Relaxed surfaces of CoNi7Si8 (P-1)

Miller indices refer to the conventional cell with roughly a = 7.8 Å, b = 7.8 Å, c = 8.3 Å, alpha = 115.6°, beta = 115.6°, gamma = 94.8°. A slab's termination, or an adsorbate's site, needn't be the most stable one. Unless it was free, the lattice is the bulk crystal's, which may come from another functional.

A (100) slab with OH added as an adsorbate (4 Co, 1 H, 28 Ni, 1 O and 32 Si atoms), relaxed in RPBE with the first 49 atoms held:
66
Lattice="7.743 0 0 -3.527 7.694 0 0 0 27.8084" pbc="T T F"
Ni -3.189 7.532 6.103
Si 6.387 1.556 6.328
Si 2.255 0.753 6.57
Ni 4.452 0.451 6.759
Ni -0.772 6.183 7.048
Si 1.537 5.942 7.169
Ni 0.539 2.097 7.462
Si -1.135 3.882 7.474
Si 4.693 5.771 7.611
Si 2.176 3.684 7.947
Ni 3.072 7.553 8.028
Ni 4.444 3.559 8.365
Co 2.737 1.465 8.75
Si 4.972 1.272 8.873
Ni 0.408 4.963 9.073
Si -1.152 6.86 9.2
Si 0.513 0.893 9.419
Ni -1.084 2.749 9.564
Si 2.086 6.44 9.781
Co 4.388 6.327 9.911
Ni 2.702 4.183 10.315
Si 5.021 4.152 10.534
Ni 3.96 0.129 10.748
Si 2.388 1.977 10.93
Si 0.454 3.817 11.048
Ni -1.107 5.675 11.241
Si 5.583 1.682 11.423
Ni 0.127 1.571 11.646
Ni 2.681 7.113 12.017
Si -2.791 6.972 12.141
Ni 3.982 3.049 12.429
Si 2.389 4.845 12.545
Si 0.448 6.68 12.763
Ni 2.382 0.782 12.879
Si 5.628 4.553 13.167
Ni 0.156 4.412 13.292
Ni 6.238 2.26 13.662
Si 0.781 2.149 13.886
Ni 3.944 5.85 14.067
Si 5.91 0.014 14.261
Si 3.976 1.854 14.378
Ni 2.404 3.702 14.56
Si -2.184 7.373 14.775
Ni 0.135 7.343 14.993
Co -1.551 5.198 15.397
Si 0.752 5.085 15.527
Ni -0.294 1.083 15.744
Si 5.851 2.938 15.89
Si 3.989 4.666 16.108
Ni 2.405 6.596 16.266
Si 1.383 2.56 16.406
Co 3.63 2.369 16.552
Ni 1.925 0.289 16.948
Ni -0.253 3.96 17.322
Si 4.184 0.166 17.371
Si -1.865 5.776 17.68
Ni 5.861 1.729 17.824
Si 3.989 7.673 17.861
Si 1.284 5.566 18.149
Ni 3.596 5.357 18.26
Ni 1.945 3.362 18.486
Si 4.168 3.089 18.699
Si -0.028 2.326 19.068
Ni -1.767 4.177 19.285
O -0.547 2.803 20.67
H 0.177 3.193 21.191

A (-111) slab with CO added as an adsorbate (1 C, 4 Co, 28 Ni, 1 O and 32 Si atoms), relaxed in RPBE with the first 36 atoms held:
66
Lattice="8.7748 0 0 0.009 10.4429 0 0 0 22.3083" pbc="T T F"
Si 3.109 9.564 5.932
Si 3.099 4.3 6.044
Ni 1.045 0.121 6.141
Ni 1.057 5.356 6.163
Si 8.209 1.798 6.464
Ni 1.598 2.677 6.477
Si 8.294 7.085 6.466
Ni 1.668 7.918 6.454
Si 6.527 3.518 6.828
Si 6.581 8.744 6.832
Ni 4.373 7.887 6.912
Ni 4.355 2.583 6.956
Ni 4.819 10.361 7.311
Co 4.788 5.08 7.389
Si 2.73 1.028 7.491
Si 2.798 6.282 7.471
Ni 7.535 5.289 7.923
Co 7.526 0.051 7.969
Si 0.8 4.184 8.026
Si 0.769 9.385 7.989
Si 5.841 1.583 8.475
Si 5.781 6.808 8.454
Ni 7.907 2.633 8.658
Ni 7.861 7.86 8.685
Si 4.021 3.571 8.997
Si 4.003 8.812 8.987
Ni 1.865 7.806 9.244
Ni 1.868 2.569 9.268
Ni 2.396 5.207 9.564
Ni 2.388 10.419 9.59
Si 0.226 0.858 9.677
Si 0.233 6.114 9.693
Si 7.208 4.339 10.115
Si 7.215 9.595 10.132
Ni 5.053 0.035 10.219
Ni 5.045 5.247 10.244
Ni 5.578 7.873 10.55
Ni 5.577 2.649 10.561
Si 3.439 1.642 10.822
Si 3.424 6.886 10.807
Ni 8.369 2.598 11.109
Ni 8.285 7.812 11.167
Si 1.586 8.875 11.33
Si 1.667 3.651 11.358
Si 6.673 1.081 11.822
Si 6.605 6.22 11.833
Co 8.69 10.42 11.838
Ni 8.67 5.167 11.887
Si 4.682 4.194 12.345
Si 4.721 9.437 12.314
Co 2.664 5.38 12.419
Ni 2.624 0.097 12.493
Ni 3.089 7.887 12.846
Ni 3.083 2.58 12.894
Si 0.868 1.725 12.982
Si 0.917 6.944 12.965
Si 7.902 3.361 13.312
Ni 5.863 7.805 13.331
Ni 5.764 2.538 13.359
Si 8.03 8.691 13.352
Si 4.355 6.185 13.73
Ni 6.4 10.352 13.675
Si 4.328 0.889 13.883
Ni 6.445 5.128 13.868
C 6.902 5.331 15.604
O 7.168 5.477 16.72

A (-111) slab with CO added as an adsorbate (1 C, 4 Co, 28 Ni, 1 O and 32 Si atoms), relaxed in RPBE with the first 36 atoms held:
66
Lattice="8.7748 0 0 0.009 10.4429 0 0 0 22.3083" pbc="T T F"
Si 3.109 9.564 5.932
Si 3.099 4.3 6.044
Ni 1.045 0.121 6.141
Ni 1.057 5.356 6.163
Si 8.209 1.798 6.464
Ni 1.598 2.677 6.477
Si 8.294 7.085 6.466
Ni 1.668 7.918 6.454
Si 6.527 3.518 6.828
Si 6.581 8.744 6.832
Ni 4.373 7.887 6.912
Ni 4.355 2.583 6.956
Ni 4.819 10.361 7.311
Co 4.788 5.08 7.389
Si 2.73 1.028 7.491
Si 2.798 6.282 7.471
Ni 7.535 5.289 7.923
Co 7.526 0.051 7.969
Si 0.8 4.184 8.026
Si 0.769 9.385 7.989
Si 5.841 1.583 8.475
Si 5.781 6.808 8.454
Ni 7.907 2.633 8.658
Ni 7.861 7.86 8.685
Si 4.021 3.571 8.997
Si 4.003 8.812 8.987
Ni 1.865 7.806 9.244
Ni 1.868 2.569 9.268
Ni 2.396 5.207 9.564
Ni 2.388 10.419 9.59
Si 0.226 0.858 9.677
Si 0.233 6.114 9.693
Si 7.208 4.339 10.115
Si 7.215 9.595 10.132
Ni 5.053 0.035 10.219
Ni 5.045 5.247 10.244
Ni 5.565 2.652 10.563
Ni 5.546 7.885 10.551
Si 3.43 1.654 10.834
Si 3.406 6.809 10.874
Ni 8.354 2.601 11.118
Ni 8.303 7.816 11.151
Si 1.6 8.859 11.332
Si 1.641 3.725 11.362
Si 6.662 1.083 11.819
Si 6.608 6.283 11.782
Co 8.672 10.405 11.833
Ni 8.625 5.168 11.905
Si 4.588 4.227 12.327
Si 4.662 9.434 12.312
Ni 2.581 0.114 12.49
Ni 3.013 2.605 12.903
Ni 3.07 7.828 12.856
Si 0.815 1.712 12.967
Co 2.457 5.246 13.008
Si 0.859 6.979 13.009
Ni 5.711 2.551 13.326
Si 7.851 3.349 13.335
Ni 5.814 7.805 13.326
Si 7.964 8.684 13.343
Ni 6.351 5.099 13.63
Ni 6.347 10.356 13.666
Si 4.284 0.912 13.865
Si 4.365 6.197 13.865
C 2.095 4.659 14.64
O 1.88 4.371 15.746

A (100) slab with O added as an adsorbate (4 Co, 28 Ni, 1 O and 32 Si atoms), relaxed in RPBE with the first 49 atoms held:
65
Lattice="7.743 0 0 -3.527 7.694 0 0 0 27.8084" pbc="T T F"
Ni -3.189 7.532 6.103
Si 6.387 1.556 6.328
Si 2.255 0.753 6.57
Ni 4.452 0.451 6.759
Ni -0.772 6.183 7.048
Si 1.537 5.942 7.169
Ni 0.539 2.097 7.462
Si -1.135 3.882 7.474
Si 4.693 5.771 7.611
Si 2.176 3.684 7.947
Ni 3.072 7.553 8.028
Ni 4.444 3.559 8.365
Co 2.737 1.465 8.75
Si 4.972 1.272 8.873
Ni 0.408 4.963 9.073
Si -1.152 6.86 9.2
Si 0.513 0.893 9.419
Ni -1.084 2.749 9.564
Si 2.086 6.44 9.781
Co 4.388 6.327 9.911
Ni 2.702 4.183 10.315
Si 5.021 4.152 10.534
Ni 3.96 0.129 10.748
Si 2.388 1.977 10.93
Si 0.454 3.817 11.048
Ni -1.107 5.675 11.241
Si 5.583 1.682 11.423
Ni 0.127 1.571 11.646
Ni 2.681 7.113 12.017
Si -2.791 6.972 12.141
Ni 3.982 3.049 12.429
Si 2.389 4.845 12.545
Si 0.448 6.68 12.763
Ni 2.382 0.782 12.879
Si 5.628 4.553 13.167
Ni 0.156 4.412 13.292
Ni 6.238 2.26 13.662
Si 0.781 2.149 13.886
Ni 3.944 5.85 14.067
Si 5.91 0.014 14.261
Si 3.976 1.854 14.378
Ni 2.404 3.702 14.56
Si -2.184 7.373 14.775
Ni 0.135 7.343 14.993
Co -1.551 5.198 15.397
Si 0.752 5.085 15.527
Ni -0.294 1.083 15.744
Si 5.851 2.938 15.89
Si 3.989 4.666 16.108
Ni 2.399 6.584 16.274
Si 1.387 2.548 16.442
Co 3.621 2.353 16.578
Ni 1.906 0.261 16.899
Ni -0.227 3.967 17.298
Si 4.202 0.212 17.378
Si -1.911 5.722 17.68
Ni 5.876 1.755 17.822
Si 3.99 7.639 17.821
Si 1.355 5.483 18.167
Ni 3.623 5.302 18.257
Ni 1.906 3.327 18.581
Si 4.103 3.041 18.762
O 0.619 6.89 18.77
Si -0.042 2.304 19.04
Ni -1.745 3.982 19.21

A (100) slab with O added as an adsorbate (4 Co, 28 Ni, 1 O and 32 Si atoms), relaxed in RPBE with the first 49 atoms held:
65
Lattice="7.743 0 0 -3.527 7.694 0 0 0 27.8084" pbc="T T F"
Ni -3.189 7.532 6.103
Si 6.387 1.556 6.328
Si 2.255 0.753 6.57
Ni 4.452 0.451 6.759
Ni -0.772 6.183 7.048
Si 1.537 5.942 7.169
Ni 0.539 2.097 7.462
Si -1.135 3.882 7.474
Si 4.693 5.771 7.611
Si 2.176 3.684 7.947
Ni 3.072 7.553 8.028
Ni 4.444 3.559 8.365
Co 2.737 1.465 8.75
Si 4.972 1.272 8.873
Ni 0.408 4.963 9.073
Si -1.152 6.86 9.2
Si 0.513 0.893 9.419
Ni -1.084 2.749 9.564
Si 2.086 6.44 9.781
Co 4.388 6.327 9.911
Ni 2.702 4.183 10.315
Si 5.021 4.152 10.534
Ni 3.96 0.129 10.748
Si 2.388 1.977 10.93
Si 0.454 3.817 11.048
Ni -1.107 5.675 11.241
Si 5.583 1.682 11.423
Ni 0.127 1.571 11.646
Ni 2.681 7.113 12.017
Si -2.791 6.972 12.141
Ni 3.982 3.049 12.429
Si 2.389 4.845 12.545
Si 0.448 6.68 12.763
Ni 2.382 0.782 12.879
Si 5.628 4.553 13.167
Ni 0.156 4.412 13.292
Ni 6.238 2.26 13.662
Si 0.781 2.149 13.886
Ni 3.944 5.85 14.067
Si 5.91 0.014 14.261
Si 3.976 1.854 14.378
Ni 2.404 3.702 14.56
Si -2.184 7.373 14.775
Ni 0.135 7.343 14.993
Co -1.551 5.198 15.397
Si 0.752 5.085 15.527
Ni -0.294 1.083 15.744
Si 5.851 2.938 15.89
Si 3.989 4.666 16.108
Ni 2.426 6.602 16.279
Si 1.371 2.553 16.467
Co 3.612 2.382 16.585
Ni 1.957 0.267 16.891
Ni -0.253 3.963 17.316
Si 4.189 0.157 17.356
Si -1.808 5.765 17.703
Ni 5.758 1.785 17.844
Si 4.087 7.555 17.769
Si 1.301 5.579 18.129
Ni 3.628 5.306 18.239
Ni 1.899 3.394 18.563
Si 4.071 3.035 18.828
O 7.254 0.876 19.12
Si -0.081 2.574 19.265
Ni -1.816 4.087 19.26

A (100) slab with CO added as an adsorbate (1 C, 4 Co, 28 Ni, 1 O and 32 Si atoms), relaxed in RPBE with the first 49 atoms held:
66
Lattice="7.743 0 0 -3.527 7.694 0 0 0 27.8084" pbc="T T F"
Ni -3.189 7.532 6.103
Si 6.387 1.556 6.328
Si 2.255 0.753 6.57
Ni 4.452 0.451 6.759
Ni -0.772 6.183 7.048
Si 1.537 5.942 7.169
Ni 0.539 2.097 7.462
Si -1.135 3.882 7.474
Si 4.693 5.771 7.611
Si 2.176 3.684 7.947
Ni 3.072 7.553 8.028
Ni 4.444 3.559 8.365
Co 2.737 1.465 8.75
Si 4.972 1.272 8.873
Ni 0.408 4.963 9.073
Si -1.152 6.86 9.2
Si 0.513 0.893 9.419
Ni -1.084 2.749 9.564
Si 2.086 6.44 9.781
Co 4.388 6.327 9.911
Ni 2.702 4.183 10.315
Si 5.021 4.152 10.534
Ni 3.96 0.129 10.748
Si 2.388 1.977 10.93
Si 0.454 3.817 11.048
Ni -1.107 5.675 11.241
Si 5.583 1.682 11.423
Ni 0.127 1.571 11.646
Ni 2.681 7.113 12.017
Si -2.791 6.972 12.141
Ni 3.982 3.049 12.429
Si 2.389 4.845 12.545
Si 0.448 6.68 12.763
Ni 2.382 0.782 12.879
Si 5.628 4.553 13.167
Ni 0.156 4.412 13.292
Ni 6.238 2.26 13.662
Si 0.781 2.149 13.886
Ni 3.944 5.85 14.067
Si 5.91 0.014 14.261
Si 3.976 1.854 14.378
Ni 2.404 3.702 14.56
Si -2.184 7.373 14.775
Ni 0.135 7.343 14.993
Co -1.551 5.198 15.397
Si 0.752 5.085 15.527
Ni -0.294 1.083 15.744
Si 5.851 2.938 15.89
Si 3.989 4.666 16.108
Ni 2.426 6.558 16.224
Si 1.385 2.552 16.441
Co 3.625 2.357 16.557
Ni 1.929 0.253 16.947
Ni -0.255 3.976 17.293
Si 4.217 0.167 17.358
Si -1.858 5.715 17.713
Si 3.969 7.667 17.829
Ni 5.856 1.785 17.855
Si 1.279 5.59 18.148
Ni 3.588 5.383 18.25
Ni 1.958 3.396 18.521
Si 4.186 3.172 18.681
Si 0.012 2.316 19.013
Ni -1.613 4.008 19.4
C -1.601 4.372 21.156
O -1.625 4.598 22.289

A (-112) slab (8 Co, 56 Ni and 64 Si atoms), relaxed in r2SCAN+rVV10:
128
Lattice="10.2101 0 0 5.0892 12.9783 0 0 0 24.4766" pbc="T T F"
Si 5.982 3.05 7.235
Si 11.079 3.009 7.169
Si 6.741 6.265 7.24
Si 11.843 6.288 7.221
Si 5.982 9.515 7.179
Si 11.088 9.465 7.213
Si 6.771 12.745 7.197
Si 11.888 12.756 7.184
Ni 5.114 1.075 7.948
Ni 10.208 1.064 7.948
Ni 2.534 4.321 7.919
Ni 7.699 4.326 7.936
Ni 12.741 10.807 7.944
Ni 5.09 7.583 7.961
Co 10.219 7.582 7.969
Ni 7.651 10.802 7.98
Ni 10.262 11.446 8.125
Ni 2.482 1.705 8.18
Ni 7.595 1.703 8.156
Co 5.193 4.937 8.182
Ni 10.271 4.933 8.175
Ni 7.581 8.205 8.194
Ni 12.711 8.177 8.235
Ni 5.154 11.448 8.162
Si 3.504 6.225 8.842
Si 4.16 3.033 8.858
Si 9.281 3.005 8.868
Si 8.614 6.282 8.851
Si 4.169 9.522 8.872
Si 9.299 9.511 8.893
Si 13.678 12.745 8.902
Si 8.584 12.754 8.865
Si 0.926 1.53 9.926
Si 6.055 1.55 9.92
Si 6.714 4.795 9.887
Si 11.82 4.78 9.913
Si 6.033 8.047 9.933
Si 11.105 8.064 9.934
Si 6.674 11.304 9.93
Si 11.765 11.254 9.917
Ni 2.585 2.85 10.683
Ni 7.706 2.862 10.685
Ni 5.055 6.103 10.658
Ni 10.163 6.107 10.672
Ni 7.688 9.372 10.656
Ni 12.8 9.357 10.669
Co 5.044 12.613 10.667
Ni 10.148 12.604 10.661
Ni 12.719 6.686 10.941
Ni 2.524 0.184 10.988
Ni 7.623 0.192 10.99
Ni 5.125 3.447 10.952
Ni 10.232 3.449 10.966
Ni 7.628 6.692 10.957
Ni 5.122 9.924 10.993
Co 10.229 9.913 10.997
Si 13.701 11.264 11.748
Si 4.181 1.512 11.753
Si 9.316 1.495 11.765
Si 3.473 4.754 11.772
Si 8.57 4.762 11.753
Si 4.152 7.993 11.761
Si 9.272 8.018 11.767
Si 8.597 11.227 11.756
Si 1.591 3.164 12.729
Si 6.695 3.201 12.721
Si 6.02 6.411 12.709
Si 11.14 6.436 12.716
Si 6.721 9.667 12.723
Si 11.819 9.675 12.705
Si 5.976 12.933 12.712
Si 11.11 12.916 12.723
Ni 2.58 1.258 13.487
Ni 7.678 1.266 13.489
Co 5.063 4.515 13.479
Ni 10.169 4.505 13.484
Ni 7.664 7.736 13.519
Ni 12.783 7.743 13.535
Ni 5.059 10.979 13.511
Ni 10.167 10.982 13.524
Ni 5.144 1.825 13.816
Co 10.247 1.816 13.81
Ni 2.492 5.071 13.808
Ni 7.604 5.057 13.82
Ni 5.129 8.322 13.805
Ni 10.237 8.326 13.818
Ni 7.586 11.567 13.791
Ni 12.706 11.578 13.794
Si 8.618 3.125 14.547
Si 4.186 6.364 14.543
Si 9.259 6.381 14.544
Si 3.527 3.175 14.56
Si 8.578 9.633 14.59
Si 13.682 9.649 14.563
Si 9.237 12.878 14.557
Si 14.365 12.899 14.55
Si 1.614 1.683 15.574
Si 6.708 1.674 15.611
Si 5.993 4.917 15.583
Si 11.123 4.906 15.604
Si 6.678 8.147 15.625
Si 11.788 8.204 15.635
Si 6.01 11.423 15.608
Si 11.132 11.395 15.618
Ni 2.581 6.252 16.242
Ni 10.138 2.981 16.314
Ni 7.711 6.223 16.282
Ni 5.021 9.495 16.302
Co 10.098 9.492 16.295
Ni 7.696 12.726 16.32
Ni 12.81 12.723 16.297
Ni 5.03 2.982 16.351
Ni 5.089 0.375 16.528
Ni 10.204 0.386 16.529
Ni 2.551 3.622 16.533
Ni 7.641 3.627 16.496
Co 5.072 6.847 16.508
Ni 10.201 6.845 16.516
Ni 7.593 10.102 16.54
Ni 12.758 10.108 16.557
Si 8.551 8.163 17.237
Si 9.31 11.379 17.242
Si 3.404 1.672 17.292
Si 8.521 1.684 17.28
Si 9.31 4.913 17.298
Si 4.203 4.963 17.264
Si 3.448 8.14 17.255
Si 14.423 11.419 17.308

A (1-12) slab (8 Co, 56 Ni and 64 Si atoms), relaxed in r2SCAN+rVV10:
128
Lattice="10.2101 0 0 -5.0897 12.9766 0 0 0 24.484" pbc="T T F"
Si 1.685 2.728 7.164
Si 6.733 2.729 7.233
Si 0.894 5.976 7.154
Si 5.989 5.978 7.19
Si -3.419 9.236 7.195
Si -4.223 12.486 7.156
Si 1.666 9.232 7.282
Si 0.884 12.491 7.289
Ni 2.562 4.678 7.935
Ni 0 7.903 7.947
Ni 5.118 7.926 7.93
Ni 2.602 11.181 7.933
Ni 0.004 1.448 7.961
Co 5.111 1.436 7.992
Ni 7.653 4.68 7.953
Ni -2.558 11.185 7.959
Co 0.09 10.551 8.132
Ni 5.185 10.552 8.145
Ni 2.476 0.799 8.175
Ni 7.62 0.82 8.185
Ni 0.079 4.045 8.174
Ni 5.164 4.065 8.223
Ni -2.621 7.309 8.209
Ni 2.495 7.305 8.199
Si -1.587 9.259 8.834
Si 3.475 2.721 8.876
Si 8.593 2.752 8.875
Si -0.923 5.975 8.857
Si 4.175 5.988 8.889
Si 3.538 9.239 8.89
Si -0.917 12.467 8.873
Si 4.205 12.477 8.888
Si 0.949 0.965 9.93
Si 6.046 0.969 9.923
Si 1.613 4.221 9.91
Si 0.935 7.447 9.926
Si 6.01 7.454 9.939
Si -3.513 10.697 9.925
Si 1.583 10.716 9.871
Si 6.719 4.222 9.95
Ni -0.042 2.892 10.661
Ni 5.059 2.88 10.664
Ni 7.711 6.146 10.668
Ni 2.596 6.151 10.704
Ni -0.043 9.397 10.66
Co 5.077 9.387 10.686
Ni -2.491 12.623 10.672
Ni 2.604 12.624 10.668
Co 5.138 5.566 10.948
Ni -2.574 8.805 10.937
Ni 2.529 8.799 10.943
Ni 2.506 2.342 11.015
Ni 7.64 2.329 10.992
Ni 0.031 5.564 10.97
Ni 0.035 12.06 11.006
Ni 5.146 12.063 11.005
Si 3.509 4.274 11.744
Si 4.228 7.499 11.731
Si 3.484 10.716 11.735
Si 4.157 1.011 11.782
Si 9.278 1.001 11.787
Si -1.588 4.25 11.801
Si -0.928 7.499 11.762
Si -1.635 10.735 11.758
Si 6.032 2.575 12.722
Si 1.595 5.8 12.74
Si 6.692 5.824 12.683
Si 0.947 9.063 12.702
Si 6.036 9.073 12.698
Si -3.469 12.334 12.749
Si 1.65 12.315 12.726
Si 0.876 2.575 12.753
Ni 2.575 1.275 13.541
Ni 7.678 1.269 13.547
Co -0.034 4.508 13.536
Ni 5.073 4.51 13.514
Ni -2.536 7.745 13.492
Ni 2.598 7.732 13.469
Ni -0.021 10.99 13.478
Ni 5.079 10.988 13.479
Co 0.027 0.687 13.798
Ni 5.148 0.677 13.824
Ni 2.509 3.923 13.78
Ni 7.603 3.928 13.816
Ni 0.045 7.194 13.82
Ni 5.146 7.182 13.823
Ni -2.589 10.427 13.816
Ni 2.506 10.428 13.812
Si -0.906 2.619 14.545
Si -1.615 5.852 14.534
Si 4.169 2.627 14.558
Si 3.491 5.852 14.574
Si -0.941 9.105 14.561
Si 4.155 9.108 14.554
Si -1.569 12.335 14.613
Si 3.528 12.353 14.559
Si 1.566 0.835 15.594
Si 6.692 0.815 15.65
Si 0.929 4.086 15.596
Si 6.027 4.098 15.627
Si 6.721 7.322 15.609
Si 1.629 7.353 15.608
Si 0.932 10.584 15.611
Si 6.02 10.573 15.596
Ni 2.61 2.769 16.285
Ni 7.725 2.765 16.275
Ni -0.06 6.009 16.261
Ni 5.025 6.029 16.31
Ni -2.516 9.254 16.299
Ni 2.628 9.275 16.309
Ni 5.04 12.499 16.339
Co -0.076 12.499 16.352
Ni 5.104 2.171 16.537
Ni 2.542 5.396 16.549
Ni 7.661 5.394 16.531
Co -0.007 8.638 16.492
Ni 5.1 8.626 16.523
Ni 2.572 11.866 16.525
Ni -0.014 2.148 16.554
Ni -2.587 11.869 16.551
Si 3.438 0.842 17.202
Si -0.87 10.56 17.195
Si 8.523 0.838 17.289
Si -0.884 4.096 17.294
Si 4.21 4.098 17.33
Si -1.629 7.345 17.251
Si 3.42 7.346 17.32
Si 4.238 10.564 17.328

A (11-2) slab (6 Co, 42 Ni and 48 Si atoms), relaxed in r2SCAN+rVV10 with the first 39 atoms held:
96
Lattice="8.3454 0 0 -0.0082 11.1726 0 0 0 25.7364" pbc="T T F"
Si 6.334 3.23 10.647
Si 2.146 5.143 10.627
Si 6.347 8.842 10.649
Si 2.122 10.693 10.639
Si 0.399 7.927 11.049
Si 4.578 0.456 11.109
Si 0.418 2.324 11.09
Si 4.584 6.037 11.081
Ni 6.87 1.046 11.348
Ni 2.699 1.732 11.344
Ni 6.859 6.63 11.355
Ni 2.684 7.31 11.356
Ni 1.453 3.843 12.404
Ni 5.624 4.523 12.404
Ni 1.438 9.421 12.415
Ni 5.612 10.107 12.411
Si 3.738 3.227 12.711
Si 7.899 5.116 12.678
Si 3.72 8.83 12.67
Si 7.904 10.697 12.65
Si 2.016 0.461 13.121
Si 6.135 2.312 13.11
Si 1.991 6.01 13.132
Si 6.148 7.923 13.112
Co 4.268 1.058 13.361
Ni 0.102 1.726 13.366
Ni 4.267 6.635 13.354
Ni 0.087 7.305 13.35
Ni 7.162 3.836 14.432
Co 2.996 4.504 14.437
Ni 7.169 9.43 14.448
Ni 2.989 10.099 14.444
Si 1.129 3.251 14.688
Si 5.248 5.101 14.677
Si 1.108 8.812 14.686
Si 5.265 10.725 14.666
Si 7.711 0.446 15.12
Si 3.526 2.336 15.087
Si 3.536 7.905 15.128
Si 1.524 0.618 7.137
Si 5.681 7.826 7.125
Si 5.758 2.013 7.155
Si 1.621 6.407 7.19
Ni 3.824 6.617 7.414
Ni 3.727 1.033 7.452
Ni 7.955 1.759 7.457
Ni 7.891 7.348 7.451
Ni 6.702 3.717 8.446
Ni 2.549 4.652 8.423
Ni 6.676 9.346 8.443
Ni 2.501 10.198 8.442
Si 0.662 3.405 8.508
Si 4.842 4.989 8.515
Si 4.797 10.581 8.49
Si 0.625 8.922 8.605
Si 7.159 0.373 8.986
Si 2.972 2.439 8.972
Si 7.151 5.946 9.006
Si 2.951 7.956 8.951
Ni 1.125 1.095 9.401
Ni 5.251 1.715 9.407
Co 1.05 6.624 9.39
Ni 5.284 7.292 9.399
Ni 4.034 3.848 10.445
Ni 8.208 4.514 10.447
Ni 4.024 9.424 10.404
Co 8.2 10.107 10.423
Si 7.695 6.015 15.119
Ni 1.654 1.032 15.389
Ni 5.817 1.712 15.396
Ni 1.633 6.637 15.398
Ni 5.815 7.3 15.351
Ni 4.645 9.436 16.35
Ni 4.647 3.846 16.371
Ni 0.464 4.495 16.356
Ni 0.437 10.077 16.367
Si 6.936 3.156 16.827
Si 2.791 5.191 16.786
Si 6.905 8.72 16.832
Si 2.749 10.774 16.833
Si 5.101 0.522 17.302
Ni 7.398 0.929 17.32
Ni 3.239 1.835 17.307
Si 0.917 2.21 17.281
Si 5.103 6.222 17.334
Co 7.389 6.506 17.279
Ni 3.196 7.434 17.329
Si 0.868 7.776 17.306
Ni 1.979 3.827 18.325
Ni 6.146 4.551 18.338
Ni 1.928 9.397 18.339
Co 6.141 10.098 18.356
Si 4.17 3.504 18.634
Si 0.022 4.937 18.594
Si 4.125 9.135 18.617
Si 8.332 10.479 18.637

A (100) slab (4 Co, 28 Ni and 32 Si atoms), relaxed in r2SCAN+rVV10:
64
Lattice="7.5729 0 0 -3.4476 7.6003 0 0 0 27.5521" pbc="T T F"
Ni -3.121 7.497 7.36
Si 6.239 1.589 7.552
Si 2.203 0.819 7.787
Ni 4.35 0.503 7.997
Ni -0.765 6.185 8.277
Si 1.503 5.936 8.379
Ni 0.512 2.125 8.68
Si -1.113 3.908 8.685
Si 4.58 5.748 8.825
Si 2.118 3.693 9.145
Ni 3.003 7.519 9.235
Ni 4.342 3.57 9.577
Co 2.674 1.51 9.942
Si 4.87 1.324 10.066
Ni 0.402 4.973 10.252
Si -1.128 6.851 10.386
Si 0.49 0.956 10.607
Ni -1.062 2.797 10.744
Si 2.027 6.444 10.962
Co 4.286 6.328 11.091
Ni 2.636 4.219 11.477
Si 4.912 4.187 11.691
Ni 3.864 0.219 11.912
Si 2.333 2.049 12.076
Si 0.436 3.859 12.201
Ni -1.085 5.694 12.389
Si 5.45 1.755 12.572
Ni 0.117 1.648 12.789
Ni 2.618 7.129 13.153
Si -2.724 6.998 13.269
Ni 3.887 3.116 13.552
Si 2.339 4.899 13.66
Si 0.425 6.707 13.893
Ni 2.326 0.891 14
Si -2.084 4.609 14.283
Ni 0.146 4.478 14.399
Ni 6.095 2.358 14.763
Si 0.762 2.251 14.98
Ni 3.85 5.913 15.163
Si 5.776 0.148 15.352
Si 3.88 1.958 15.476
Ni 2.348 3.787 15.64
Si -2.147 7.419 15.861
Ni 0.128 7.388 16.075
Co -1.522 5.279 16.461
Si 0.737 5.163 16.59
Ni -0.298 1.21 16.808
Si 5.722 3.051 16.945
Si 3.892 4.756 17.166
Ni 2.363 6.633 17.3
Si 1.342 2.683 17.486
Co 3.538 2.496 17.61
Ni 1.87 0.436 17.975
Ni -0.238 4.088 18.318
Si 4.094 0.314 18.407
Si -1.816 5.858 18.727
Si 7.325 0.098 18.867
Ni 5.7 1.881 18.872
Si 1.261 5.671 19.173
Ni 3.529 5.422 19.275
Ni 1.862 3.503 19.556
Si 4.009 3.187 19.765
Si -0.027 2.417 20
Ni -1.688 4.11 20.192
